Relaxed structures from a DFT study of CHF3 adsorbed on bare bixbyite In2O3(111)

They can include metastable forms and reference structures, such as a clean host or a free molecule. Learned potentials proposed many of the starting structures, and made any amorphous part.

A slab (CF3HIn48O72), relaxed in r2SCAN+rVV10 with the first 40 atoms held:
125
Lattice="14.3236 0 0 -7.1618 12.4046 0 0 0 25" pbc="T T F"
O -0.072 6.263 5
O 1.769 9.211 5
O -1.705 9.331 5
O 3.417 6.011 5.369
O -3.668 6.436 5.37
O 0.243 12.359 5.369
O 10.505 0.03 5.508
O 8.788 2.981 5.468
O 1.933 3.287 5.507
O 5.347 3.3 5.468
O 7.343 6.12 5.468
O 9.039 9.083 5.508
In -0.003 8.268 5.784
In 6.966 1.944 5.857
In 9.152 5.06 5.857
In 5.36 5.396 5.857
In -1.804 5.543 5.966
In 3.259 8.071 5.965
In -1.462 11.191 5.966
In 10.611 2.016 6.104
In 3.6 2.203 6.105
In 1.517 5.307 6.093
In 7.268 8.181 6.105
In -3.327 8.433 6.094
In 1.802 11.065 6.093
In 0.326 2.225 6.333
In -5.4 11.005 6.333
In 5.066 11.575 6.333
O 1.904 0.682 6.372
O 12.775 1.308 6.37
O 6.798 10.41 6.373
O 5.116 0.781 6.595
O 11.085 4.04 6.595
O 5.277 7.579 6.595
O -0.346 4.232 6.854
O 3.665 9.989 6.854
O -3.326 10.585 6.854
O 1.596 7.308 7.069
O -1.633 7.364 7.07
O 0.03 10.133 7.069
O 7.218 2.197 7.958
O 5.45 5.049 7.957
O 8.804 5.148 7.957
O 10.518 1.812 8.234
O 3.471 2.384 8.234
O 7.488 8.202 8.234
O 1.931 4.865 8.369
O -3.913 8.295 8.366
O 1.977 11.642 8.372
O 0.308 1.987 8.467
O -5.596 11.137 8.468
O 5.281 11.678 8.469
In 2.043 0.824 8.82
In 5.35 1.29 8.752
In 12.582 1.359 8.832
In 10.529 3.986 8.755
In 5.601 7.124 8.755
In 6.852 10.217 8.832
In -0.003 4.134 8.973
In 7.157 4.132 8.972
In -3.58 10.33 8.974
In 3.578 10.335 8.976
In 1.736 6.908 9.118
In -2.049 7.443 9.123
In 0.304 10.456 9.119
In 8.718 1.143 9.193
In 3.79 4.281 9.191
In 8.97 6.972 9.184
O -0.31 6.276 9.476
O 1.873 8.995 9.485
O -1.569 9.538 9.488
O -1.934 3.398 9.579
O 5.182 9.031 9.581
O -3.253 12.376 9.571
O 6.83 0.067 9.713
O 10.849 5.877 9.708
O 3.8 6.456 9.713
O 5.51 3.112 9.988
O 8.865 3.215 9.988
O 7.092 6.064 9.983
O 1.627 0.901 10.874
O 12.727 0.958 10.882
O 7.135 10.546 10.884
O 0.34 4.033 11.096
O -3.838 10.086 11.098
O 3.493 10.683 11.098
O 9.192 7.479 11.322
O 9.043 0.689 11.354
O 3.234 4.228 11.35
O -1.913 7.579 11.546
In -0.335 6.042 11.612
O 1.541 6.959 11.579
In 2.087 9.098 11.62
In -1.766 9.663 11.633
O 0.355 10.262 11.594
In 7.053 0.09 11.842
In 10.717 6.075 11.841
In 3.706 6.253 11.842
In -3.834 12.251 11.816
In -1.522 2.961 11.856
In 5.355 9.605 11.855
In 11.063 0.195 11.984
In 1.798 2.727 11.98
In 8.624 9.465 11.973
In 8.962 2.874 12.09
In 5.167 3.209 12.089
In 7.353 6.322 12.083
In -7.156 12.4 12.166
O -1.941 4.981 12.439
O 3.811 8.237 12.443
O -1.889 11.607 12.429
O 6.977 2.151 12.481
O 8.974 4.971 12.477
O 5.529 5.288 12.48
O 3.661 1.834 12.578
O 10.903 2.255 12.582
O 6.912 8.311 12.57
O 0.071 2 12.95
O -5.435 11.336 12.963
O 5.395 11.459 12.95
F -4.451 8.566 14.134
F -2.408 9.29 14.276
H -4.033 10.499 14.501
C -3.663 9.5 14.749
F -3.659 9.237 16.042

A slab (CF3HIn48O72), relaxed in r2SCAN+rVV10 with the first 40 atoms held:
125
Lattice="14.3236 0 0 -7.1618 12.4046 0 0 0 25" pbc="T T F"
O -0.072 6.263 5
O 1.769 9.211 5
O -1.705 9.331 5
O 3.417 6.011 5.369
O -3.668 6.436 5.37
O 0.243 12.359 5.369
O 10.505 0.03 5.508
O 8.788 2.981 5.468
O 1.933 3.287 5.507
O 5.347 3.3 5.468
O 7.343 6.12 5.468
O 9.039 9.083 5.508
In -0.003 8.268 5.784
In 6.966 1.944 5.857
In 9.152 5.06 5.857
In 5.36 5.396 5.857
In -1.804 5.543 5.966
In 3.259 8.071 5.965
In -1.462 11.191 5.966
In 10.611 2.016 6.104
In 3.6 2.203 6.105
In 1.517 5.307 6.093
In 7.268 8.181 6.105
In -3.327 8.433 6.094
In 1.802 11.065 6.093
In 0.326 2.225 6.333
In -5.4 11.005 6.333
In 5.066 11.575 6.333
O 1.904 0.682 6.372
O 12.775 1.308 6.37
O 6.798 10.41 6.373
O 5.116 0.781 6.595
O 11.085 4.04 6.595
O 5.277 7.579 6.595
O -0.346 4.232 6.854
O 3.665 9.989 6.854
O -3.326 10.585 6.854
O 1.596 7.308 7.069
O -1.633 7.364 7.07
O 0.03 10.133 7.069
O 7.218 2.197 7.958
O 5.45 5.049 7.957
O 8.804 5.148 7.956
O 10.518 1.812 8.234
O 3.471 2.384 8.234
O 7.488 8.202 8.234
O 1.931 4.865 8.369
O -3.913 8.295 8.366
O 1.977 11.642 8.372
O 0.308 1.987 8.467
O -5.596 11.137 8.468
O 5.281 11.678 8.469
In 2.043 0.824 8.82
In 5.349 1.291 8.753
In 12.581 1.359 8.832
In 10.529 3.986 8.755
In 5.601 7.124 8.755
In 6.852 10.217 8.832
In -0.003 4.134 8.973
In 7.157 4.132 8.972
In -3.58 10.33 8.975
In 3.577 10.336 8.976
In 1.736 6.909 9.118
In -2.049 7.444 9.123
In 0.303 10.456 9.119
In 8.717 1.143 9.194
In 3.79 4.281 9.191
In 8.97 6.972 9.184
O -0.31 6.276 9.476
O 1.873 8.995 9.485
O -1.569 9.539 9.488
O -1.934 3.398 9.579
O 5.182 9.031 9.581
O -3.254 12.376 9.572
O 6.829 0.067 9.713
O 10.849 5.877 9.708
O 3.799 6.457 9.713
O 5.51 3.113 9.988
O 8.864 3.215 9.988
O 7.092 6.064 9.983
O 1.627 0.902 10.873
O 12.726 0.959 10.881
O 7.134 10.546 10.883
O 0.34 4.034 11.095
O -3.839 10.086 11.098
O 3.492 10.683 11.098
O 9.192 7.479 11.323
O 9.043 0.689 11.355
O 3.234 4.228 11.35
O -1.913 7.58 11.544
In -0.335 6.042 11.612
O 1.54 6.959 11.579
In 2.086 9.098 11.62
In -1.767 9.664 11.633
O 0.354 10.262 11.594
In 7.052 0.09 11.843
In 10.717 6.075 11.84
In 3.706 6.253 11.842
In -3.835 12.251 11.817
In -1.522 2.961 11.856
In 5.355 9.606 11.855
In 11.063 0.195 11.984
In 1.798 2.728 11.98
In 8.623 9.466 11.973
In 8.961 2.874 12.09
In 5.167 3.209 12.089
In 7.353 6.322 12.083
In -7.157 12.401 12.165
O -1.942 4.981 12.439
O 3.811 8.238 12.442
O -1.89 11.607 12.43
O 6.976 2.151 12.481
O 8.973 4.971 12.477
O 5.529 5.288 12.48
O 3.66 1.834 12.578
O 10.903 2.255 12.582
O 6.911 8.312 12.57
O 0.071 2.001 12.949
O 5.395 11.46 12.95
O -5.438 11.338 12.961
F -4.437 8.571 14.131
F -2.395 9.293 14.287
H -4.019 10.507 14.481
C -3.654 9.51 14.744
F -3.666 9.263 16.04

A slab (CF3HIn48O72), relaxed in r2SCAN+rVV10 with the first 40 atoms held:
125
Lattice="14.3236 0 0 -7.1618 12.4046 0 0 0 25" pbc="T T F"
O -0.072 6.263 5
O 1.769 9.211 5
O -1.705 9.331 5
O 3.417 6.011 5.369
O -3.668 6.436 5.37
O 0.243 12.359 5.369
O 10.505 0.03 5.508
O 8.788 2.981 5.468
O 1.933 3.287 5.507
O 5.347 3.3 5.468
O 7.343 6.12 5.468
O 9.039 9.083 5.508
In -0.003 8.268 5.784
In 6.966 1.944 5.857
In 9.152 5.06 5.857
In 5.36 5.396 5.857
In -1.804 5.543 5.966
In 3.259 8.071 5.965
In -1.462 11.191 5.966
In 10.611 2.016 6.104
In 3.6 2.203 6.105
In 1.517 5.307 6.093
In 7.268 8.181 6.105
In -3.327 8.433 6.094
In 1.802 11.065 6.093
In 0.326 2.225 6.333
In -5.4 11.005 6.333
In 5.066 11.575 6.333
O 1.904 0.682 6.372
O 12.775 1.308 6.37
O 6.798 10.41 6.373
O 5.116 0.781 6.595
O 11.085 4.04 6.595
O 5.277 7.579 6.595
O -0.346 4.232 6.854
O 3.665 9.989 6.854
O -3.326 10.585 6.854
O 1.596 7.308 7.069
O -1.633 7.364 7.07
O 0.03 10.133 7.069
O 7.218 2.197 7.958
O 5.45 5.049 7.957
O 8.804 5.148 7.957
O 10.518 1.812 8.234
O 3.471 2.384 8.234
O 7.488 8.202 8.234
O 1.931 4.865 8.369
O -3.914 8.295 8.366
O 1.977 11.642 8.372
O 0.308 1.987 8.467
O -5.596 11.137 8.468
O 5.281 11.678 8.469
In 2.043 0.824 8.82
In 5.35 1.291 8.752
In 12.582 1.359 8.832
In 10.529 3.986 8.755
In 5.601 7.124 8.755
In 6.852 10.218 8.832
In -0.003 4.134 8.973
In 7.157 4.132 8.972
In -3.581 10.33 8.975
In 3.578 10.336 8.976
In 1.736 6.909 9.118
In -2.049 7.443 9.123
In 0.303 10.456 9.119
In 8.718 1.143 9.194
In 3.79 4.281 9.191
In 8.97 6.972 9.184
O -0.31 6.276 9.476
O 1.873 8.995 9.485
O -1.569 9.538 9.488
O -1.934 3.398 9.579
O 5.182 9.031 9.581
O -3.253 12.376 9.571
O 6.83 0.067 9.713
O 10.849 5.877 9.708
O 3.8 6.456 9.713
O 5.51 3.113 9.988
O 8.865 3.215 9.988
O 7.093 6.064 9.983
O 1.627 0.902 10.873
O 12.727 0.959 10.882
O 7.135 10.546 10.884
O 0.34 4.034 11.095
O -3.839 10.086 11.098
O 3.492 10.683 11.098
O 9.192 7.48 11.323
O 9.043 0.689 11.354
O 3.234 4.228 11.35
O -1.913 7.58 11.547
In -0.335 6.042 11.612
O 1.541 6.959 11.579
In 2.087 9.098 11.62
In -1.766 9.663 11.633
O 0.354 10.262 11.594
In 7.052 0.089 11.843
In 10.717 6.075 11.841
In 3.706 6.253 11.842
In -3.835 12.251 11.816
In -1.522 2.961 11.856
In 5.355 9.606 11.855
In 11.063 0.195 11.984
In 1.798 2.728 11.98
In 8.624 9.466 11.974
In 8.961 2.874 12.09
In 5.167 3.209 12.089
In 7.353 6.322 12.083
In -7.157 12.401 12.165
O -1.941 4.981 12.439
O 3.811 8.238 12.442
O -1.89 11.607 12.43
O 6.977 2.151 12.481
O 8.974 4.971 12.477
O 5.529 5.288 12.479
O 3.661 1.834 12.578
O 10.903 2.255 12.582
O 6.911 8.312 12.57
O 0.071 2.001 12.949
O -5.436 11.338 12.96
O 5.395 11.46 12.95
F -4.455 8.577 14.14
F -2.407 9.285 14.282
H -4.021 10.509 14.488
C -3.661 9.511 14.748
F -3.665 9.262 16.044
